Relaxed point defects in Ba4Sn3O10 (Cmce)

Each is one defect in a periodic cell, named by the atoms that it adds and removes. Nearby atoms may have rearranged, and its site needn't be the most stable one. Unless it was free, the lattice is the bulk crystal's, which may come from another functional.

Nb in place of one Sn atom (Ba24NbO60Sn17, atomic moments summing to 0.9 μB), loosely relaxed in r2SCAN:
102
Lattice="-8.9747 -6.7122 0 8.9747 -6.7122 0 0 0 13.8413" pbc="T T T"
Sn -2.989 -6.712 0.002
Sn 2.988 -6.712 0.002
O -4.354 -8.209 0.513
O -1.635 -8.216 0.513
O 1.635 -8.216 0.514
O 4.354 -8.209 0.512
O -1.346 -1.568 0.532
O 1.345 -1.57 0.532
Ba 0 -10.251 1.592
Ba -3.013 -3.564 1.594
Ba 3.013 -3.563 1.595
Ba -6.01 -6.302 1.941
Ba 6.01 -6.302 1.941
O 0.001 -12.941 1.954
O -2.993 -6.305 2.024
Ba 0 -6.321 1.978
O 2.993 -6.306 2.023
Sn -2.995 -8.532 2.144
Sn 2.996 -8.532 2.144
Sn 0 -1.883 2.128
O -3 -10.501 2.263
O 3.004 -10.501 2.263
O 0 -3.839 2.393
O -1.485 -1.491 3.436
O 1.486 -1.492 3.435
O -4.495 -8.252 3.457
O -1.501 -8.258 3.467
O 1.502 -8.26 3.469
O 4.497 -8.251 3.455
O -2.967 -3.777 4.642
O 2.968 -3.777 4.642
O -0.001 -10.497 4.671
Sn -5.998 -8.521 4.768
Sn 0 -8.531 4.786
Sn 5.998 -8.52 4.768
Ba 0.001 -13.009 4.944
O -5.981 -6.292 4.901
Ba -2.993 -6.295 4.949
O 0 -6.309 4.898
Ba 2.993 -6.294 4.95
O 5.983 -6.292 4.902
Ba -2.996 -10.26 5.334
Ba 2.995 -10.261 5.334
Ba 0 -3.561 5.342
O -4.629 -8.211 6.4
O -1.363 -8.212 6.413
O 1.362 -8.212 6.414
O 4.628 -8.211 6.399
O -1.627 -1.492 6.396
O 1.626 -1.491 6.395
Sn -5.984 -6.712 6.924
Sn -0.001 -6.712 6.918
Sn 5.984 -6.712 6.924
O 1.624 -11.933 7.449
O -4.629 -5.212 7.446
O -1.362 -5.212 7.431
O 1.361 -5.213 7.432
O 4.628 -5.212 7.445
O -1.625 -11.933 7.451
Ba -0.001 -9.862 8.499
Ba -2.996 -3.165 8.51
Ba 2.994 -3.165 8.51
O -5.985 -7.134 8.946
Ba -2.997 -7.131 8.895
O -0.002 -7.111 8.942
Ba 2.995 -7.131 8.896
O 5.981 -7.135 8.946
Ba -0.001 -0.414 8.902
Sn -6 -4.905 9.074
Sn -0.001 -4.89 9.061
Sn 5.998 -4.905 9.075
O -2.966 -9.649 9.204
O 2.963 -9.648 9.204
O 0 -2.925 9.177
O -1.49 -11.937 10.413
O 1.483 -11.933 10.409
O -4.501 -5.175 10.389
O -1.505 -5.162 10.377
O 1.5 -5.164 10.38
O 4.495 -5.174 10.387
O -0.007 -9.579 11.439
O -3.014 -2.926 11.583
O 3.007 -2.926 11.582
Sn -0.002 -11.53 11.713
Sn -2.999 -4.894 11.701
Sn 2.997 -4.894 11.702
O -2.994 -7.118 11.821
O 2.992 -7.119 11.821
Ba -6.011 -7.125 11.905
Ba -0.001 -7.103 11.867
Ba 6.008 -7.126 11.906
O 0 -0.489 11.89
Ba -3.018 -9.858 12.251
Ba 3.019 -9.858 12.252
Ba 0 -3.173 12.262
O -1.342 -11.855 13.311
O 1.341 -11.853 13.309
O -4.357 -5.218 13.334
O -1.637 -5.207 13.331
O 1.635 -5.207 13.332
O 4.356 -5.217 13.333
Nb 0 -0.001 13.84

Nb in place of one Sn atom (Ba24NbO60Sn17, charge +1), loosely relaxed in HSE06:
102
Lattice="-8.9747 -6.7122 0 8.9747 -6.7122 0 0 0 13.8413" pbc="T T T"
Sn -2.984 -6.713 0.006
Sn 2.985 -6.713 0.005
O -4.344 -8.207 0.528
O -1.636 -8.21 0.523
O 1.637 -8.21 0.523
O 4.345 -8.207 0.528
O -1.361 -1.483 0.517
O 1.362 -1.483 0.516
Ba 0 -10.253 1.607
Ba -2.975 -3.55 1.608
Ba 2.975 -3.55 1.607
O 0.001 -12.986 1.957
Ba -5.972 -6.293 1.978
O -2.985 -6.297 2.017
Ba 0 -6.28 1.977
O 2.986 -6.297 2.016
Ba 5.973 -6.293 1.978
Sn -2.991 -8.524 2.143
Sn 2.992 -8.524 2.143
Sn 0 -1.787 2.137
O -2.98 -10.488 2.266
O 2.98 -10.488 2.265
O 0.001 -3.75 2.27
O -4.481 -8.251 3.47
O 4.482 -8.251 3.47
O -1.494 -8.25 3.455
O 1.495 -8.25 3.455
O -1.497 -1.498 3.453
O 1.498 -1.498 3.452
O -2.972 -3.763 4.643
O 2.973 -3.763 4.643
O 0 -10.475 4.696
Sn -5.989 -8.512 4.779
Sn 0 -8.51 4.768
Sn 5.99 -8.513 4.778
Ba 0.001 -13 4.947
O -5.979 -6.286 4.915
Ba -2.994 -6.285 4.949
O 0 -6.293 4.898
Ba 2.994 -6.284 4.949
O 5.98 -6.287 4.917
Ba -3.008 -10.256 5.298
Ba 3.009 -10.256 5.298
Ba 0.001 -3.545 5.312
O -4.641 -8.205 6.409
O -1.353 -8.196 6.389
O 1.353 -8.196 6.389
O 4.642 -8.205 6.409
O -1.63 -1.483 6.395
O 1.63 -1.483 6.395
Sn -5.988 -6.708 6.925
Sn 0 -6.697 6.911
Sn 5.989 -6.708 6.928
O -1.357 -5.22 7.444
O 1.357 -5.22 7.445
O -1.628 -11.932 7.468
O 1.629 -11.932 7.468
O -4.638 -5.216 7.465
O 4.638 -5.216 7.464
Ba 0.001 -9.876 8.286
Ba -2.971 -3.171 8.482
Ba 2.972 -3.17 8.482
Ba -2.986 -7.153 8.898
Ba 2.988 -7.152 8.898
O -6.019 -7.113 8.949
O 0 -7.128 8.928
Ba 0 -0.463 8.882
O 6.02 -7.113 8.951
Sn -5.987 -4.9 9.071
Sn 0 -4.915 9.062
Sn 5.987 -4.901 9.07
O -2.927 -9.661 9.227
O 2.926 -9.66 9.228
O 0 -2.956 9.188
O -1.442 -11.855 10.418
O 1.442 -11.857 10.417
O -4.529 -5.196 10.413
O -1.502 -5.187 10.378
O 1.503 -5.188 10.378
O 4.529 -5.195 10.412
O -3.036 -2.955 11.575
O 3.036 -2.955 11.575
Nb 0 -11.553 11.661
O 0.002 -9.724 11.66
Sn -2.997 -4.918 11.693
Sn 2.998 -4.918 11.693
O -2.993 -7.134 11.832
O 2.994 -7.134 11.831
O 0 -0.476 11.807
Ba -5.989 -7.154 11.876
Ba 5.99 -7.154 11.877
Ba 0 -7.088 11.87
Ba -3.099 -9.862 12.301
Ba 3.1 -9.862 12.3
Ba 0 -3.169 12.251
O -1.318 -11.924 13.222
O 1.319 -11.925 13.222
O -4.34 -5.228 13.326
O -1.63 -5.227 13.302
O 1.63 -5.228 13.302
O 4.341 -5.227 13.326
Sn 0 -0.024 13.797

Nb in place of one Sn atom (Ba24NbO60Sn17, charge -1), loosely relaxed in HSE06:
102
Lattice="-8.9747 -6.7122 0 8.9747 -6.7122 0 0 0 13.8413" pbc="T T T"
Sn -2.989 -6.738 0.022
Sn 3.005 -6.696 0.032
O -1.625 -8.224 0.546
O 4.356 -8.201 0.547
O -1.249 -1.35 0.458
O -4.332 -8.226 0.554
O 1.629 -8.148 0.557
O 1.366 -1.933 0.666
Ba 0.055 -10.331 1.428
Ba -2.983 -3.594 1.678
Ba 3.07 -3.598 1.659
O -2.994 -6.324 2.035
Ba -0.008 -6.304 1.992
O 2.981 -6.303 2.05
Ba 6.083 -6.33 1.976
Sn 2.97 -8.553 2.138
Ba -5.977 -6.355 2.091
Sn -2.972 -8.557 2.163
Sn -0.036 -1.85 2.168
O 0.015 -13.109 2.276
O -2.963 -10.516 2.283
O 2.973 -10.523 2.272
O -0.285 -3.82 2.382
O -1.612 -1.59 3.427
O -4.497 -8.289 3.476
O -1.52 -8.251 3.507
O 1.469 -8.322 3.464
O 4.435 -8.272 3.475
O 1.437 -1.75 3.588
O -3.105 -3.818 4.669
Sn -5.977 -8.572 4.833
Sn 5.93 -8.566 4.782
Sn -0.011 -8.536 4.794
O 3.119 -3.818 4.755
Ba -0.022 -13.043 4.95
O -0.037 -10.492 4.864
O -6.007 -6.339 4.92
O 0.016 -6.308 4.905
Ba 3.003 -6.327 4.942
O 5.956 -6.324 4.92
Ba -2.995 -6.322 4.982
Ba -3.001 -10.308 5.345
Ba 2.968 -10.283 5.326
Ba -0.029 -3.557 5.306
O -4.622 -8.191 6.434
O -1.361 -8.174 6.423
O 1.359 -8.195 6.403
O 4.601 -8.233 6.396
O -1.667 -1.552 6.373
O 1.656 -1.523 6.46
Sn 5.977 -6.759 6.924
Sn -5.996 -6.718 6.95
Sn 0.018 -6.696 6.923
O -1.657 -11.975 7.444
O 1.665 -11.903 7.444
O -1.357 -5.234 7.449
O -4.62 -5.254 7.477
O 4.606 -5.288 7.462
O 1.352 -5.196 7.455
Ba -0.063 -9.915 8.321
Ba -2.97 -3.171 8.512
Ba 3.011 -3.184 8.486
Ba -2.963 -7.173 8.881
O 5.975 -7.187 8.927
O 0.038 -7.127 8.927
Ba 2.995 -7.134 8.898
O -6.021 -7.092 8.986
Ba -0.006 -0.421 8.984
O -3.113 -9.697 9.083
Sn 5.96 -4.952 9.071
Sn -5.981 -4.872 9.075
Sn -0.001 -4.903 9.077
O 3.13 -9.633 9.208
O -0.068 -2.952 9.202
O 1.369 -11.715 10.292
O -1.53 -11.961 10.367
O -1.497 -5.284 10.369
O -4.503 -5.158 10.43
O 1.491 -5.167 10.396
O 4.485 -5.226 10.403
O -0.528 -9.606 11.164
O 3.059 -2.944 11.549
O -2.859 -2.973 11.621
Nb -0.029 -11.333 11.666
Sn -2.938 -4.946 11.708
Sn 2.993 -4.915 11.707
O 0.092 -0.383 11.729
O -3.018 -7.152 11.84
Ba -5.963 -7.126 11.802
O 2.958 -7.113 11.849
Ba 0.025 -7.154 11.864
Ba 6.209 -7.088 11.958
Ba -3.117 -9.853 12.222
Ba 3.353 -9.727 12.174
Ba 0.026 -3.136 12.362
O 1.255 -10.828 12.92
O -1.275 -11.751 13.158
O -1.59 -5.299 13.314
O -4.305 -5.23 13.325
O 1.657 -5.206 13.329
O 4.368 -5.235 13.328
Sn -8.588 -6.731 13.835

Nb in place of one Sn atom (Ba24NbO60Sn17, atomic moments summing to 0.9 μB), loosely relaxed in HSE06:
102
Lattice="-8.9747 -6.7122 0 8.9747 -6.7122 0 0 0 13.8413" pbc="T T T"
O -4.339 -8.21 0.527
O -1.634 -8.207 0.529
O 1.635 -8.207 0.53
O 4.341 -8.21 0.527
O -1.356 -1.503 0.528
O 1.357 -1.503 0.528
Ba 0 -10.275 1.554
Ba -2.977 -3.549 1.593
Ba 2.978 -3.549 1.594
O 0.001 -13.02 2.007
Ba -5.992 -6.29 1.954
O -2.986 -6.296 2.008
Ba 0.001 -6.286 1.978
O 2.987 -6.295 2.009
Ba 5.993 -6.29 1.954
Sn -2.988 -8.526 2.143
Sn 2.989 -8.525 2.143
Sn 0 -1.804 2.139
O -2.984 -10.488 2.273
O 2.986 -10.488 2.273
O 0.001 -3.769 2.285
O -4.481 -8.247 3.46
O -1.497 -8.242 3.46
O 1.499 -8.243 3.461
O 4.482 -8.248 3.461
O -1.5 -1.529 3.456
O 1.501 -1.529 3.456
O -2.996 -3.773 4.642
O 2.997 -3.774 4.642
O 0 -10.481 4.679
Sn -5.98 -8.523 4.771
Sn 0.001 -8.519 4.769
Sn 5.982 -8.521 4.773
Ba -0.001 -13.003 4.948
O -5.975 -6.295 4.906
Ba -2.993 -6.291 4.947
O 0.001 -6.299 4.905
Ba 2.996 -6.291 4.948
O 5.976 -6.294 4.905
Ba -2.996 -10.265 5.315
Ba 2.997 -10.265 5.317
Ba 0.001 -3.547 5.326
O -4.632 -8.204 6.395
O -1.352 -8.205 6.391
O 1.353 -8.205 6.391
O 4.632 -8.205 6.395
O -1.637 -1.495 6.382
O 1.64 -1.494 6.381
Sn -5.988 -6.713 6.921
Sn 0 -6.713 6.92
Sn 5.989 -6.715 6.918
O -1.638 -11.932 7.43
O 1.637 -11.931 7.43
O -1.353 -5.224 7.445
O 1.354 -5.225 7.445
O -4.633 -5.224 7.455
O 4.635 -5.226 7.455
Ba 0.001 -9.913 8.362
Ba -2.987 -3.165 8.489
Ba 2.989 -3.165 8.49
O -5.998 -7.131 8.935
Ba -2.991 -7.142 8.891
O 0 -7.133 8.935
Ba 2.992 -7.143 8.892
O 6.001 -7.129 8.934
Ba 0.002 -0.41 8.941
Sn -5.99 -4.902 9.065
Sn 0.001 -4.898 9.057
Sn 5.991 -4.9 9.066
O 2.984 -9.651 9.192
O -2.987 -9.65 9.191
O 0.001 -2.94 9.189
O -1.466 -11.854 10.355
O 1.468 -11.858 10.356
O -4.498 -5.185 10.389
O -1.497 -5.179 10.374
O 1.498 -5.179 10.375
O 4.499 -5.186 10.389
O -3.014 -2.946 11.573
O 3.015 -2.946 11.573
Nb 0.001 -11.5 11.733
Sn -2.99 -4.91 11.693
Sn 2.991 -4.91 11.693
O 0.003 -9.659 11.771
O -2.98 -7.135 11.824
O 2.981 -7.135 11.826
O -0.001 -0.467 11.826
Ba -6.015 -7.127 11.862
Ba 0.001 -7.063 11.869
Ba 6.015 -7.126 11.862
Ba -3.058 -9.891 12.285
Ba 3.059 -9.89 12.286
Ba 0.001 -3.144 12.264
O -1.378 -11.965 13.325
O 1.38 -11.966 13.324
O -4.335 -5.226 13.316
O -1.628 -5.227 13.304
O 1.629 -5.227 13.305
O 4.335 -5.226 13.316
Sn -2.986 -6.718 13.837
Sn 2.987 -6.718 13.838
Sn 0 -0.01 13.819

Br in place of one O atom (Ba24BrO59Sn18, charge +1), loosely relaxed in r2SCAN:
102
Lattice="-8.9747 -6.7122 0 8.9747 -6.7122 0 0 0 13.8413" pbc="T T T"
Sn -0.002 -0.084 0.003
O -1.693 -8.165 0.491
O -4.412 -8.146 0.528
O 1.63 -8.083 0.45
O 4.39 -8.127 0.466
O -1.347 -1.598 0.502
O 1.375 -1.549 0.512
Ba -0.03 -10.152 1.102
Ba -3.047 -3.52 1.552
Ba 3.019 -3.536 1.594
O 2.953 -10.399 1.824
Ba -0.024 -6.235 1.798
O -0.023 -13.135 2.037
O -3.027 -6.253 2.019
O 3.058 -6.258 1.994
Ba 6.043 -6.256 1.976
Ba -6.064 -6.235 2.05
Sn -3.023 -8.478 2.139
Sn 2.983 -8.459 2.095
Sn 0.006 -1.877 2.141
O -3.023 -10.445 2.225
O 0.072 -3.83 2.305
O 4.486 -8.289 3.413
O -1.514 -8.179 3.44
O 1.477 -8.078 3.371
O -4.472 -8.207 3.503
O -1.491 -1.729 3.51
O 1.485 -1.639 3.517
Br 0.173 -10.74 4.285
Sn 0.008 -8.22 4.686
O 3.128 -3.803 4.681
Sn -5.957 -8.559 4.81
Sn 5.929 -8.551 4.785
O -3.168 -3.796 4.824
Ba 3.029 -6.282 4.916
O 6.044 -6.349 4.884
O -0.034 -6.178 4.95
O -6.031 -6.386 4.977
Ba -3.057 -6.289 4.998
Ba -0.007 -0.06 5.11
Ba -0.017 -3.621 5.33
Ba -3.081 -10.262 5.365
Ba 3.117 -10.232 5.785
O -1.314 -8.226 6.337
O 1.355 -8.154 6.309
O 4.583 -8.118 6.405
O -4.614 -8.256 6.476
O -1.697 -1.586 6.464
O 1.66 -1.636 6.492
Sn 5.989 -6.708 6.925
Sn -5.997 -6.796 7
Sn 0 -6.721 6.993
O -1.6 -11.95 7.417
O 4.654 -5.187 7.42
O 1.595 -12.028 7.468
O -4.611 -5.332 7.48
O -1.372 -5.255 7.494
O 1.349 -5.22 7.479
Ba -0.017 -9.917 8.445
Ba -2.971 -3.162 8.537
Ba 2.992 -3.186 8.545
O 3.021 -9.681 8.694
Ba -3.006 -7.129 8.944
Ba 3.016 -7.127 8.909
O 0.032 -7.206 8.972
O -6.034 -7.118 9.049
O 5.992 -7.1 8.954
Ba -0.015 -0.422 8.979
Sn -5.996 -4.9 9.077
Sn -0.009 -4.876 9.087
Sn 6.005 -4.885 9.057
O -2.88 -9.632 9.153
O -0.063 -2.917 9.225
O 4.483 -5.119 10.339
O -1.471 -11.837 10.385
O 1.481 -11.593 10.404
O -1.491 -5.235 10.393
O 1.493 -5.169 10.373
O -4.516 -5.048 10.403
O 2.991 -2.893 11.495
O -2.903 -2.91 11.551
Sn -0.013 -11.635 11.741
Sn -2.984 -4.871 11.697
Sn 2.996 -4.855 11.673
O -3.061 -7.095 11.813
O 3.023 -7.093 11.787
O 0.038 -0.405 11.782
Ba -5.976 -7.131 11.913
Ba 0.021 -7.133 11.859
Ba 5.957 -7.128 11.875
O -0.096 -9.69 12.038
Ba -0.008 -3.167 12.243
Ba -3.002 -9.849 12.255
Ba 2.99 -9.907 12.529
O -1.395 -12.052 13.35
O 1.357 -12.011 13.349
O -1.624 -5.229 13.319
O 1.643 -5.171 13.299
O -4.34 -5.146 13.319
O 4.365 -5.135 13.279
Sn -3.043 -6.674 13.84
Sn 3.035 -6.639 13.808

Br in place of one O atom (Ba24BrO59Sn18, charge -1), loosely relaxed in r2SCAN:
102
Lattice="-8.9747 -6.7122 0 8.9747 -6.7122 0 0 0 13.8413" pbc="T T T"
Sn -2.987 -6.689 0
Sn 2.978 -6.607 0.032
O -1.341 -1.675 0.422
O -4.334 -8.208 0.498
O -1.602 -8.086 0.517
O 1.605 -8.085 0.527
O 4.415 -7.993 0.468
O 1.384 -1.534 0.477
Ba -0.17 -10.187 1.011
O 3.305 -10.337 1.452
Ba -3.024 -3.505 1.473
Ba 2.977 -3.545 1.622
O -0.186 -13.171 1.937
Ba -5.963 -6.261 1.855
O -2.872 -10.478 2.003
O -3.079 -6.278 2.032
Ba 5.994 -6.289 1.982
Sn 2.981 -8.51 2.129
Ba -0.007 -6.319 2.098
O 3.015 -6.232 2.054
Sn 0 -1.862 2.132
Sn -2.99 -8.516 2.15
O 0.125 -3.812 2.323
O 4.52 -8.34 3.42
O 1.492 -1.446 3.437
O -4.483 -8.429 3.491
O -1.545 -8.233 3.487
O 1.552 -8.119 3.496
O -1.485 -1.711 3.509
Br 1.382 -11.06 3.563
O 2.849 -3.789 4.678
Sn 0.012 -8.736 4.796
Sn -6.034 -8.539 4.788
Sn 5.959 -8.533 4.801
O 6.042 -6.287 4.871
Ba -0.06 -13.213 5.038
O -5.851 -6.434 4.988
Ba -3.013 -6.321 5.031
O -0.043 -6.346 4.952
Ba 2.913 -6.303 4.979
O -3.093 -3.777 4.984
Ba -0.023 -3.618 5.392
Ba -3.068 -10.134 5.536
Ba 3.152 -10.155 5.944
O 4.602 -8.07 6.407
O 1.536 -1.51 6.429
O -4.725 -8.369 6.526
O -1.67 -1.485 6.462
O -1.585 -8.069 6.722
O 1.452 -8.095 6.67
Sn 5.981 -6.649 6.908
Sn -6.015 -6.798 6.982
Sn -0.05 -6.749 6.955
O 1.613 -11.965 7.44
O -1.638 -11.855 7.401
O 4.621 -5.162 7.438
O -4.604 -5.369 7.509
O -1.362 -5.162 7.473
O 1.331 -5.194 7.467
Ba -0.043 -9.834 8.439
Ba -2.954 -3.15 8.508
Ba 2.942 -3.174 8.563
O 3.148 -9.682 8.789
Ba -2.964 -7.139 8.916
Ba 2.944 -7.128 8.874
O 6.005 -7.07 8.934
Ba -0.034 -0.411 8.899
O -6.117 -7.127 9.024
O -0.022 -7.084 9.048
Sn -5.987 -4.913 9.083
Sn -0.016 -4.884 9.067
Sn 5.963 -4.88 9.08
O -0.028 -2.906 9.208
O -3.022 -9.638 9.25
O -1.456 -11.814 10.326
O 1.465 -11.585 10.37
O -4.538 -5.199 10.412
O 4.471 -5.199 10.381
O -1.52 -5.071 10.401
O 1.47 -5.115 10.402
O 3.034 -2.903 11.492
O -3.136 -2.921 11.613
Sn -0.024 -11.637 11.697
Sn -3.032 -4.888 11.693
Sn 2.977 -4.866 11.693
O 0.032 -0.431 11.724
O -2.958 -7.115 11.814
O 2.946 -7.079 11.842
Ba -5.998 -7.145 11.851
Ba -0.003 -7.1 11.909
Ba 5.889 -7.135 11.887
O -0.117 -9.681 12.005
Ba -3.059 -9.85 12.242
Ba -0.023 -3.191 12.215
Ba 3.021 -9.884 12.6
O -1.429 -12.08 13.257
O 1.322 -12.031 13.311
O -4.391 -5.284 13.288
O -1.677 -5.153 13.323
O 1.611 -5.134 13.322
O 4.322 -5.111 13.307
Sn -0.041 -0.121 13.779

Br in place of one O atom (Ba24BrO59Sn18, atomic moments summing to 0.8 μB), loosely relaxed in r2SCAN:
102
Lattice="-8.9747 -6.7122 0 8.9747 -6.7122 0 0 0 13.8413" pbc="T T T"
Sn -3.024 -6.681 0.006
O -4.394 -8.159 0.515
O -1.678 -8.154 0.505
O 1.602 -8.065 0.467
O 4.398 -8.038 0.46
O -1.353 -1.65 0.46
O 1.375 -1.558 0.511
Ba -0.115 -10.15 1.005
Ba -3.06 -3.51 1.513
O 3.153 -10.352 1.57
Ba 3.007 -3.534 1.612
O -0.109 -13.173 1.982
O -3.026 -6.27 2.034
Ba -0.038 -6.275 1.957
Ba 6.016 -6.283 1.973
Ba -6.048 -6.225 1.988
O 3.029 -6.236 2.012
Sn -3.037 -8.501 2.147
Sn 2.965 -8.467 2.106
Sn -0.011 -1.879 2.143
O -3.039 -10.472 2.178
O 0.066 -3.829 2.351
O 4.479 -8.304 3.424
O 1.495 -8.037 3.417
O -1.559 -8.281 3.488
O -4.519 -8.244 3.477
O -1.514 -1.703 3.501
O 1.444 -1.567 3.524
Br 1.048 -10.931 3.771
O 3.061 -3.793 4.667
Sn -6.003 -8.546 4.812
Sn 0.014 -8.485 4.766
Sn 5.93 -8.537 4.792
O -0.058 -6.307 4.939
Ba 2.962 -6.289 4.937
O 6.043 -6.311 4.881
O -3.134 -3.789 4.888
O -5.956 -6.41 4.999
Ba -3.043 -6.318 5.012
Ba -0.05 -13.339 5.111
Ba -0.053 -3.625 5.346
Ba -3.102 -10.226 5.367
Ba 3.174 -10.199 5.933
O 4.579 -8.071 6.405
O -4.655 -8.314 6.501
O 1.392 -8.144 6.489
O 1.599 -1.592 6.478
O -1.702 -1.548 6.463
O -1.448 -8.152 6.554
Sn 5.986 -6.674 6.92
Sn -6.003 -6.806 7.001
Sn -0.029 -6.721 6.968
O -1.602 -11.904 7.404
O 1.34 -5.201 7.449
O 4.651 -5.158 7.434
O 1.608 -12.002 7.472
O -4.599 -5.358 7.507
O -1.369 -5.198 7.478
Ba -0.025 -9.867 8.472
Ba 2.969 -3.183 8.541
Ba -2.95 -3.147 8.562
O 3.078 -9.678 8.761
Ba -2.974 -7.139 8.912
Ba 2.986 -7.121 8.888
O 5.999 -7.086 8.942
O -6.061 -7.133 9.043
O 0.021 -7.123 9.005
Ba -0.015 -0.42 8.952
Sn -5.986 -4.912 9.091
Sn -0.009 -4.88 9.073
Sn 5.997 -4.879 9.064
O -2.894 -9.634 9.248
O -0.068 -2.915 9.222
O -1.465 -11.86 10.365
O 1.479 -11.626 10.398
O -1.501 -5.173 10.393
O 4.484 -5.156 10.35
O -4.518 -5.119 10.414
O 1.498 -5.124 10.367
O 3.039 -2.887 11.472
O -2.981 -2.917 11.578
Sn -0.017 -11.649 11.721
Sn -2.997 -4.885 11.698
Sn 2.992 -4.846 11.673
O -3.014 -7.105 11.818
O 2.981 -7.073 11.804
O 0.038 -0.433 11.765
Ba -5.979 -7.133 11.895
Ba 0.015 -7.108 11.88
Ba 5.921 -7.126 11.88
O -0.1 -9.689 12.002
Ba -3.038 -9.836 12.197
Ba -0.029 -3.181 12.229
Ba 3.014 -9.895 12.587
O -1.411 -12.064 13.311
O 1.335 -12.024 13.337
O -4.354 -5.2 13.309
O -1.639 -5.209 13.326
O 1.627 -5.133 13.295
O 4.345 -5.11 13.284
Sn 3 -6.606 13.828
Sn -0.023 -0.115 13.817

Br in place of one O atom (Ba24BrO59Sn18, charge -3), loosely relaxed in r2SCAN:
102
Lattice="-8.9747 -6.7122 0 8.9747 -6.7122 0 0 0 13.8413" pbc="T T T"
Sn -2.968 -6.716 0.047
O 1.346 -8.001 0.25
Sn 2.919 -6.738 0.175
O 4.476 -8.073 0.325
O -1.322 -1.462 0.441
O 1.394 -1.486 0.384
O -1.714 -8.292 0.581
O -4.406 -8.069 0.577
Ba -0.114 -10.237 1.242
Ba 2.973 -3.494 1.458
Ba -2.576 -3.654 1.698
O 0.149 -13.004 1.89
Sn 3.43 -9.471 1.923
Ba 5.951 -6.209 1.946
Ba -5.941 -6.269 2.036
Ba 0.021 -6.223 2.011
O -2.837 -6.323 2.065
O 2.871 -6.024 2.072
O 0.028 -3.687 2.146
Sn 0.063 -1.716 2.08
O -3.436 -10.422 2.224
Sn -3.025 -8.506 2.255
O 4.635 -8.297 3.191
O -5.015 -4.257 3.222
O -1.438 -1.381 3.383
Br 1.493 -8.542 3.463
O -4.547 -8.091 3.536
O 1.496 -1.495 3.46
O -0.958 -10.97 3.687
O -1.652 -8.301 3.737
Sn 6.016 -8.502 4.666
O -2.556 -3.707 4.707
Sn -6.046 -8.428 4.84
O 0.115 -6.021 4.85
O 2.963 -3.686 4.776
Ba -0.04 -12.981 4.88
O 5.83 -6.32 4.856
Ba 2.969 -6.223 4.91
Sn -0.44 -9.475 4.995
O -6.132 -6.29 5.03
Ba -2.959 -6.21 4.975
Ba -3.41 -10.364 5.223
Ba 0.015 -3.492 5.465
Ba 3.116 -10.238 5.673
O 4.706 -8.287 6.342
O -1.576 -1.354 6.342
O -4.661 -8.172 6.478
O 1.598 -1.483 6.535
O -1.487 -8.069 6.599
O 1.641 -8.004 6.672
Sn 0.07 -6.737 6.746
Sn 5.962 -6.713 6.875
Sn -6.015 -6.708 7.021
O -1.686 -11.882 7.383
O -1.345 -5.204 7.412
O 4.577 -5.234 7.422
O 1.364 -5.122 7.447
O 1.652 -11.858 7.523
O -4.6 -5.229 7.508
Ba -0.029 -9.756 8.516
Ba 2.955 -3.159 8.585
Ba -2.924 -3.14 8.571
Ba -2.911 -7.129 8.814
O 0.024 -7.069 8.937
Ba 2.941 -7.084 8.861
O 5.982 -7.12 8.896
Ba -0.027 -0.398 8.853
O -6.029 -7.094 9.036
Sn -0.007 -4.93 9.012
Sn 5.963 -4.898 9.031
Sn -5.948 -4.852 9.121
O -3.025 -9.641 9.214
O 3.161 -9.602 9.21
O -0.09 -2.928 9.171
O -1.479 -11.898 10.299
O 1.496 -11.728 10.379
O -1.517 -5.152 10.368
O 4.509 -5.154 10.396
O 1.497 -5.034 10.381
O -4.504 -5.187 10.465
Sn -0.033 -11.565 11.64
O -0.165 -9.602 11.557
O -2.958 -2.929 11.552
O 3.084 -2.928 11.589
Sn -2.97 -4.898 11.733
O 0.043 -0.383 11.725
O 2.967 -7.07 11.827
Sn 2.999 -4.929 11.752
Ba -5.955 -7.112 11.909
O -2.986 -7.12 11.867
Ba 0.051 -7.083 11.899
Ba 5.903 -7.129 11.948
Ba -3.057 -9.854 12.189
Ba 3.02 -9.757 12.241
Ba 0.036 -3.159 12.177
O 1.343 -11.862 13.237
O -1.382 -11.942 13.254
O -1.584 -5.235 13.342
O 1.627 -5.12 13.314
O -4.295 -5.171 13.381
O 4.337 -5.207 13.352
Sn -8.944 -6.71 13.74
